Relaxed structures: P4/nmm CaHCl(001) on R-3m NaLuS2(10-14)

2 cells of CaHCl(001) on 1 of NaLuS2(10-14), with [100] along [1-210]; the film is strained by +4.0% and +1.5% in the plane and −3.4% along its normal. The learned potential PET-MAD placed the film on the substrate, for up to three pairs of terminations. DFT then relaxed up to 6 Å on each side of the interface, with the rest of the substrate held and the rest of the film rigid, and the same atoms of each slab alone.

The interface (12 Ca, 12 Cl, 12 H, 7 Lu, 7 Na and 14 S atoms), relaxed in r2SCAN+rVV10:
64
Lattice="3.8648 0 0 0 7.9165 0 0 0 50.4" pbc="T T F"
S 1.936 6.633 6.689
Na 0.004 4.527 6.806
S 1.935 2.329 6.917
Lu 0.002 0.44 7.017
S 0.001 0.579 9.586
Lu 1.933 2.466 9.589
Na 1.932 6.378 9.57
S 0.001 4.301 9.686
S 1.932 2.478 12.284
Na 0 0.369 12.373
Lu 0 4.328 12.373
S 1.932 6.177 12.461
S 0 4.365 15.049
Na 1.932 2.256 15.137
Lu 1.932 6.214 15.137
S 0 0.148 15.225
S 1.932 6.252 17.813
Lu 0 0.185 17.902
Na 0 4.143 17.902
S 1.932 2.034 17.99
S 3.864 0.223 20.567
Lu 1.931 2.067 20.678
S 3.864 3.926 20.72
Na 1.931 6.037 20.712
S 1.931 2.125 23.34
Lu 3.863 3.999 23.344
Na 3.863 7.873 23.347
S 1.931 5.764 23.671
Cl 3.862 0.011 26.002
Cl 3.863 3.773 25.996
Ca 1.93 5.888 26.848
Ca 1.93 1.864 27.044
H 1.928 3.889 28.231
H 3.862 5.848 28.176
H 3.862 1.903 28.289
H 1.928 7.812 28.261
Ca 3.861 3.892 29.532
Ca 3.861 7.814 29.532
Cl 1.928 1.894 30.547
Cl 1.928 5.852 30.547
Cl 3.861 3.873 32.511
Cl 3.861 7.831 32.511
Ca 1.928 1.894 33.53
Ca 1.928 5.852 33.53
H 3.861 1.894 34.817
H 1.928 3.873 34.821
H 3.861 5.853 34.817
H 1.928 7.832 34.821
Ca 3.861 3.873 36.107
Ca 3.861 7.831 36.107
Cl 1.928 1.894 37.126
Cl 1.928 5.852 37.126
Cl 3.861 3.873 39.09
Cl 3.861 7.831 39.09
Ca 1.924 1.897 40.11
Ca 1.924 5.855 40.11
H 3.858 1.896 41.378
H 1.926 3.876 41.386
H 3.858 5.854 41.378
H 1.926 7.835 41.386
Ca 3.861 3.875 42.658
Ca 3.861 7.834 42.658
Cl 1.928 1.9 43.766
Cl 1.928 5.858 43.766

The strained slab of P4/nmm CaHCl(001) alone (12 Ca, 12 Cl and 12 H atoms), relaxed in r2SCAN+rVV10:
36
Lattice="3.8648 0 0 0 7.9165 0 0 0 32" pbc="T T F"
Cl 3.862 7.829 7.05
Cl 3.857 3.871 7.05
Ca 1.924 1.897 8.163
Ca 1.927 5.855 8.161
H 3.856 1.894 9.432
H 1.925 3.872 9.439
H 3.857 5.852 9.432
H 1.927 7.831 9.439
Ca 3.858 3.873 10.709
Ca 3.86 7.83 10.709
Cl 1.927 1.89 11.73
Cl 1.927 5.848 11.73
Cl 3.86 3.869 13.694
Cl 3.86 7.827 13.694
Ca 1.928 1.89 14.713
Ca 1.928 5.848 14.713
H 3.86 1.89 16
H 1.927 3.869 16.005
H 3.86 5.848 16
H 1.927 7.827 16.005
Ca 3.86 3.869 17.291
Ca 3.86 7.827 17.291
Cl 1.927 1.89 18.31
Cl 1.927 5.848 18.31
Cl 3.86 3.869 20.274
Cl 3.86 7.827 20.274
Ca 1.923 1.892 21.294
Ca 1.923 5.851 21.294
H 3.857 1.892 22.561
H 1.925 3.872 22.57
H 3.857 5.85 22.561
H 1.925 7.83 22.57
Ca 3.861 3.871 23.841
Ca 3.861 7.829 23.841
Cl 1.927 1.896 24.95
Cl 1.927 5.854 24.95
